Relaxed surfaces of C3Ti2Nb2As (P63/mmc)

Miller indices refer to the conventional cell with roughly a = 3.1 Å, c = 22.2 Å. A slab's termination, or an adsorbate's site, needn't be the most stable one. Unless it was free, the lattice is the bulk crystal's, which may come from another functional.

A (0001) slab with As beyond the crystal's formula (As3C6Nb4Ti4), relaxed in PBEsol:
17
Lattice="3.156 0 0 -1.578 2.7332 0 0 0 36.8695" pbc="T T F"
As 0 1.822 7.28
Nb 0 0 9.31
C 1.578 0.911 10.458
Ti 0 1.822 11.745
C 0 0 12.903
Ti 1.578 0.911 14.103
C 0 1.822 15.344
Nb 0 0 16.501
As 1.578 0.911 18.435
Nb 0 0 20.368
C 0 1.822 21.525
Ti 1.578 0.911 22.766
C 0 0 23.967
Ti 0 1.822 25.124
C 1.578 0.911 26.411
Nb 0 0 27.559
As 0 1.822 29.59
